Relaxed surfaces of Lu2O3 (Ia-3)

Miller indices refer to the conventional cell with roughly a = 10.4 Å. A slab's termination, or an adsorbate's site, needn't be the most stable one. Unless it was free, the lattice is the bulk crystal's, which may come from another functional.

A (332) slab (80 Lu and 120 O atoms), relaxed in r2SCAN+rVV10 with the first 78 atoms held:
200
Lattice="14.6058 0 0 0 17.1268 0 0 0 26.9252" pbc="T T F"
Lu 10.713 6.903 11.406
Lu 8.887 3.995 11.52
O 1.984 7.879 11.696
Lu 5.477 4.201 11.884
Lu 12.78 4.201 11.884
O 12.613 16.479 11.878
O 5.635 16.958 11.94
Lu 2.067 3.79 11.956
O 8.962 8.231 12.026
O 14.517 13.433 12.024
O 9.207 16.554 12.011
Lu 7.544 0.881 12.07
O 0.236 4.974 12.063
O 5.555 8.08 12.053
O 11.191 13.853 12.212
Lu 3.651 0.778 12.289
Lu 10.954 0.778 12.289
O 3.563 5.386 12.267
O 3.74 13.298 12.31
O 10.718 4.831 12.365
Lu 14.364 0.676 12.507
O 1.747 10.604 12.524
O 7.066 13.71 12.514
O 1.668 1.726 12.637
O 12.702 2.129 12.566
O 7.391 5.251 12.553
O 12.947 10.453 12.551
Lu 5.236 14.894 12.621
O 9.295 2.205 12.699
Lu 1.826 14.483 12.693
Lu 9.129 14.483 12.693
O 5.319 10.805 12.881
Lu 13.022 14.688 13.057
Lu 11.196 11.78 13.171
O 14.281 7.474 13.34
O 3.327 15.948 13.298
Lu 0 11.677 13.389
Lu 7.303 11.677 13.389
O 0.325 15.881 13.439
O 11.279 7.407 13.481
Lu 3.41 11.574 13.608
Lu 1.584 8.666 13.722
O 9.287 12.55 13.898
O 5.31 4.023 14.079
O 12.938 4.502 14.142
Lu 5.477 8.872 14.086
Lu 12.78 8.872 14.086
O 7.214 0.977 14.226
O 1.904 4.099 14.213
Lu 9.37 8.46 14.158
O 1.659 12.902 14.228
Lu 0.241 5.552 14.272
O 7.539 9.644 14.265
O 12.858 12.751 14.255
O 3.888 1.397 14.414
O 11.043 0.842 14.512
Lu 3.651 5.449 14.49
Lu 10.954 5.449 14.49
O 10.866 10.057 14.469
O 3.415 9.502 14.567
O 14.369 1.254 14.716
Lu 7.061 5.347 14.709
O 9.05 15.275 14.726
Lu 12.539 2.438 14.823
O 8.97 6.397 14.839
O 5.399 6.8 14.768
O 0.088 9.922 14.755
O 5.644 15.124 14.753
Lu 1.826 2.027 14.895
Lu 9.129 2.027 14.895
O 1.992 6.876 14.901
O 12.622 15.476 15.082
Lu 5.719 2.233 15.259
Lu 3.893 16.451 15.373
O 10.629 3.492 15.5
O 6.978 12.145 15.542
Lu 0 16.348 15.591
Lu 7.303 16.348 15.591
O 0.027 4.066 7.638
O 11.166 4.514 7.924
O 3.782 3.893 7.999
O 7.148 4.317 8.009
O 1.776 1.044 8.181
O 12.848 1.131 8.192
Lu 5.151 5.336 8.323
Lu 1.824 5.009 8.431
Lu 9.167 4.951 8.418
O 5.372 1.365 8.618
Lu 0.066 2.218 8.741
Lu 13.156 5.21 8.679
Lu 11.375 2.464 8.851
O 3.448 6.46 8.875
Lu 7.157 2.359 9.035
Lu 3.395 2.115 9.128
O 14.363 15.197 9.055
O 0.349 6.304 9.177
O 11.203 15.195 9.231
Lu 1.486 16.47 9.433
O 9.266 3.147 9.465
Lu 12.8 16.6 9.586
O 1.865 11.92 9.747
O 12.911 12.223 9.721
O 7.613 0.26 9.774
O 1.672 3.428 9.841
O 5.362 11.908 9.791
Lu 5.462 16.709 9.8
O 12.95 3.405 9.858
O 7.31 8.791 9.851
Lu 0.196 13.302 9.91
Lu 9.45 16.236 9.879
O 10.824 0.766 10.104
O 3.422 0.066 10.234
O 11.013 8.721 10.187
O 3.811 9.265 10.178
Lu 3.627 13.087 10.191
Lu 11.085 13.289 10.162
O 5.703 5.713 10.315
O 9.048 5.915 10.257
O 14.397 9.144 10.332
O 5.394 14.613 10.28
O 0.07 0.567 10.368
Lu 7.01 13.101 10.433
O 8.923 14.127 10.363
Lu 1.815 9.88 10.513
Lu 12.572 10.193 10.465
O 2.057 14.609 10.502
Lu 9.126 9.731 10.574
O 12.579 6.115 10.665
Lu 5.694 10.007 10.753
Lu 3.825 7.176 10.861
O 6.992 2.775 11.108
Lu 7.251 7.056 11.126
Lu 14.586 7.072 11.101
O 10.589 11.332 11.095
O 4.03 2.697 11.279
O 7.677 11.229 11.291
O 7.651 3.444 15.638
O 4 12.041 15.715
Lu 10.736 16.252 15.762
Lu 8.878 13.298 15.935
O 1.995 0.073 16.09
O 12.534 8.681 16.267
O 8.955 0.454 16.44
O 14.547 5.601 16.41
O 5.713 9.219 16.413
Lu 7.604 10.232 16.365
Lu 5.461 13.516 16.352
Lu 12.814 13.471 16.41
O 5.57 0.313 16.456
O 9.213 8.729 16.514
Lu 2.064 13.026 16.463
O 0.238 14.272 16.488
O 11.179 6.097 16.556
Lu 3.548 10.026 16.636
Lu 10.99 10.204 16.586
O 3.79 5.483 16.666
O 3.612 14.716 16.668
O 10.703 14.151 16.778
O 12.952 2.702 16.921
O 1.698 2.805 16.897
Lu 5.169 7.096 16.902
Lu 14.398 9.968 16.868
O 1.672 10.963 16.934
O 7.014 5.957 16.995
Lu 9.147 6.598 16.997
O 12.731 11.398 16.975
O 9.293 11.48 16.986
O 7.422 14.642 16.952
Lu 1.822 6.717 17.2
O 5.37 3.083 17.251
Lu 13.12 6.789 17.354
O 3.417 8.136 17.561
Lu 7.413 3.808 17.725
Lu 11.193 4 17.688
O 0.216 8.086 17.739
O 14.254 16.812 17.68
O 11.256 16.716 17.846
Lu 3.285 3.729 17.893
Lu 0.004 3.931 18.012
Lu 1.587 0.892 18.234
O 9.238 4.797 18.155
Lu 12.826 1.19 18.348
Lu 5.441 1.112 18.446
Lu 9.315 0.718 18.538
O 5.444 13.487 18.518
O 1.771 5.058 18.577
O 12.837 5.067 18.578
O 1.973 13.506 18.567
O 12.891 14.178 18.639
Lu 0.33 14.886 18.574
O 7.491 1.871 18.709
Lu 10.931 14.887 18.703
O 10.862 2.128 18.772
Lu 3.611 14.835 18.794
O 3.492 1.801 18.856
Lu 6.983 14.887 18.981
O 14.587 2.066 19.118
O 1.997 16.162 19.187
O 5.456 16.221 19.184
O 8.994 15.755 19.34

A (332) slab (80 Lu and 120 O atoms), relaxed in r2SCAN+rVV10 with the first 77 atoms held:
200
Lattice="14.6058 0 0 0 17.1268 0 0 0 27.1648" pbc="T T F"
O 5.319 1.463 11.565
Lu 13.022 5.347 11.742
Lu 11.196 2.438 11.855
O 3.327 6.606 11.982
O 14.281 15.259 12.024
Lu 0 2.335 12.074
Lu 7.303 2.335 12.074
O 0.325 6.539 12.123
O 11.279 15.192 12.165
Lu 3.41 2.233 12.292
Lu 1.584 16.451 12.406
O 9.287 3.208 12.583
O 5.31 11.808 12.764
O 12.938 12.287 12.826
Lu 9.37 16.245 12.842
Lu 5.477 16.657 12.77
Lu 12.78 16.657 12.77
O 7.539 0.303 12.949
O 12.858 3.409 12.939
O 1.659 3.56 12.912
O 7.214 8.762 12.91
O 1.904 11.883 12.897
Lu 0.241 13.337 12.956
O 3.888 9.182 13.098
O 10.866 0.715 13.153
O 11.043 8.627 13.196
Lu 3.651 13.234 13.175
Lu 10.954 13.234 13.175
O 3.415 0.16 13.251
O 0.088 0.58 13.439
O 5.644 5.782 13.437
O 9.05 5.933 13.41
O 14.369 9.039 13.4
Lu 7.061 13.131 13.393
Lu 12.539 10.223 13.507
O 8.97 14.182 13.523
O 5.399 14.585 13.452
Lu 1.826 9.812 13.579
Lu 9.129 9.812 13.579
O 1.992 14.661 13.586
O 12.622 6.134 13.767
Lu 5.719 10.017 13.943
Lu 3.893 7.109 14.057
O 6.978 2.803 14.226
O 10.629 11.277 14.184
Lu 0 7.006 14.276
Lu 7.303 7.006 14.276
O 7.628 11.21 14.325
O 3.976 2.736 14.367
Lu 10.713 6.903 14.494
Lu 8.887 3.995 14.608
O 1.984 7.879 14.784
Lu 2.067 3.79 15.044
Lu 5.477 4.201 14.972
Lu 12.78 4.201 14.972
O 12.613 16.479 14.966
O 5.635 16.958 15.028
O 5.555 8.08 15.141
O 8.962 8.231 15.114
O 14.517 13.433 15.112
O 9.207 16.554 15.099
Lu 7.544 0.881 15.158
O 0.236 4.974 15.151
O 11.191 13.853 15.3
Lu 3.651 0.778 15.376
Lu 10.954 0.778 15.376
O 3.563 5.386 15.355
O 3.74 13.298 15.398
O 10.718 4.831 15.453
Lu 14.364 0.676 15.595
O 7.391 5.251 15.641
O 12.947 10.453 15.639
O 1.747 10.604 15.612
O 7.066 13.71 15.602
O 1.668 1.726 15.725
O 12.702 2.129 15.654
Lu 5.236 14.894 15.709
O 14.403 5.853 7.68
O 11.283 5.791 7.944
Lu 1.499 7.062 8.239
O 12.913 2.854 8.389
O 1.846 2.585 8.455
O 5.325 2.59 8.496
Lu 9.464 6.918 8.542
Lu 12.762 7.2 8.476
O 7.519 7.805 8.513
Lu 0.157 3.938 8.577
Lu 5.477 7.321 8.556
O 7.312 16.655 8.55
O 3.427 7.888 8.746
O 10.985 8.434 8.755
O 3.797 16.962 8.808
Lu 3.625 3.747 8.901
Lu 11.044 3.91 8.851
O 11.022 16.534 8.869
O 8.942 4.746 9.028
O 5.324 5.297 8.982
O 14.415 16.839 8.95
Lu 12.564 0.831 9.143
Lu 7.006 3.789 9.13
O 0.079 8.254 9.071
O 9.053 13.635 9.077
O 5.518 13.668 9.081
Lu 1.826 0.512 9.202
O 2.011 5.304 9.246
Lu 9.116 0.374 9.316
Lu 5.715 0.668 9.426
O 12.67 13.91 9.524
Lu 7.297 14.772 9.65
O 10.617 1.97 9.811
Lu 3.999 14.993 9.762
O 7.039 10.631 9.941
Lu 14.497 14.89 9.939
O 7.667 1.931 9.968
Lu 10.712 14.677 9.983
O 3.902 10.605 10.138
Lu 8.785 11.905 10.282
O 1.933 15.662 10.391
Lu 5.47 12.016 10.485
O 12.615 7.113 10.609
O 5.609 7.644 10.614
O 14.503 4.089 10.699
O 9.278 7.181 10.661
Lu 7.563 8.751 10.679
Lu 12.77 12.084 10.665
O 0.293 12.756 10.658
O 8.948 15.996 10.742
Lu 2.126 11.616 10.772
O 5.592 15.911 10.755
O 11.19 4.518 10.892
Lu 10.972 8.637 10.917
Lu 3.599 8.679 10.878
O 3.745 3.958 11.006
O 3.507 13.254 11.006
O 10.72 12.572 11.089
O 12.96 1.119 11.233
O 1.744 1.283 11.203
O 7.031 4.412 11.182
Lu 14.358 8.485 11.185
O 12.731 9.965 11.165
Lu 5.185 5.604 11.335
O 1.632 9.53 11.333
O 7.366 13.105 11.254
Lu 9.126 5.139 11.379
Lu 1.813 5.165 11.405
O 9.317 9.979 11.373
O 9.311 2.241 15.811
Lu 1.845 14.423 15.819
Lu 9.118 14.41 15.839
O 5.316 10.829 15.956
Lu 12.964 14.583 16.257
O 14.245 7.426 16.385
Lu 7.376 11.62 16.393
Lu 11.166 11.752 16.36
O 3.299 15.998 16.376
O 11.306 7.337 16.564
Lu 3.316 11.523 16.642
O 0.322 15.931 16.572
Lu 14.592 11.701 16.689
O 9.229 12.447 16.802
Lu 1.603 8.701 16.928
Lu 5.457 8.856 17.139
Lu 12.789 8.959 17.068
O 5.247 4.047 17.164
Lu 0.304 5.595 17.23
Lu 9.315 8.521 17.207
O 7.239 1.025 17.294
O 12.995 4.566 17.297
O 12.84 12.74 17.297
O 1.74 12.881 17.309
O 1.93 4.026 17.403
O 7.465 9.626 17.387
O 3.918 1.433 17.468
Lu 10.823 5.434 17.496
Lu 3.682 5.594 17.472
O 10.884 9.892 17.508
O 11.058 0.882 17.561
O 3.49 9.552 17.586
Lu 12.47 2.5 17.785
Lu 7.109 5.41 17.751
O 0.003 9.826 17.802
O 5.65 15.315 17.82
O 9.053 15.372 17.781
O 14.327 1.32 17.92
Lu 1.869 1.937 17.875
O 8.981 6.472 17.946
O 1.974 6.771 17.861
O 5.433 6.781 17.889
Lu 9.14 2.138 18.103
Lu 5.846 2.247 18.291
O 12.654 15.663 18.326
Lu 4.003 16.592 18.424
O 10.732 3.522 18.468
Lu 0.014 16.422 18.535
O 7.549 3.517 18.636
Lu 7.297 16.468 18.605
Lu 10.601 16.32 18.697
O 1.975 0.032 19.037
O 9.058 0.438 19.456
O 5.601 0.472 19.457
